Computed properties of MgTa2Se2S2 (Pnnm)

This crystal was modelled from MgNb2S4 (Pnnm; itself a constructed crystal) by replacing Nb by Ta, then replacing 50% of the S by Se in an ordered pattern.

How was it computed?
VASP relaxed the cell in r2SCAN, with PBE PAW potentials (Mg, S, Se, Ta_pv), a 450 eV cutoff, Gaussian smearing of 0.02 eV. That geometry also served for the hybrid HSE06 (VASP). A copy was also relaxed with PBEsol (VASP).

Computing times, on virtual CPUs of a shared Intel Xeon server
Method | k-points | One run
r2SCAN (VASP) | 4×2×7 | not given
r2SCAN (GPAW) | 4×2×7 | 11 min on 8 CPUs
PBEsol (VASP) | 4×2×7 | not given
MS2 (VASP) | 4×2×7 | not given
revPBE0 (VASP) | 2×1×4 | not given
HSE06 (VASP) | 2×1×4 | not given
One run is the wall time to compute the 14-atom cell from scratch, at fixed geometry with those k-points, plus any analysis of its bands, orbitals and charges, which differs between methods.

The formation energy's elemental references include the S8 molecule.

What does the calculation predict?
Property | r2SCAN | HSE06 | PBEsol
Band gap (eV) | 0.50 | 0.75 | 0.28
Formation energy (eV/atom) | −1.200 | n/a | −1.106
Volume per atom (Å³) | 19.32 | n/a | 18.94
Bulk modulus (GPa) | 89 | n/a | 85
Harmonic-mean hole mass (m_e) | 0.57 | n/a | n/a

In r2SCAN the gap is indirect; the valence edge is mainly Ta d; the conduction edge is mainly Ta d. revPBE0 typically makes a semiconductor's gap 0.6 eV too wide. The hybrid revPBE0 in the program VASP disagrees on the band gap, giving 1.41 eV.

What is known of its stability?
At 0 K, PBEsol finds no imaginary vibration at the zone centre. Its r2SCAN energy of mixing from MgTa2S4 and MgTa2Se4 in the Pnnm structure is +7 meV/atom.

Where are the atoms?
data_MgTa2Se2S2
_symmetry_space_group_name_H-M 'Pnnm'
_symmetry_Int_Tables_number 58
_cell_length_a 5.874
_cell_length_b 13.371
_cell_length_c 3.444
_cell_angle_alpha 90
_cell_angle_beta 90
_cell_angle_gamma 90
loop_
_atom_site_label
_atom_site_fract_x
_atom_site_fract_y
_atom_site_fract_z
Mg1 0 0 0
S1 0.7161 0.1379 0
Se1 0.2789 0.6199 0
Ta1 0.0528 0.2507 0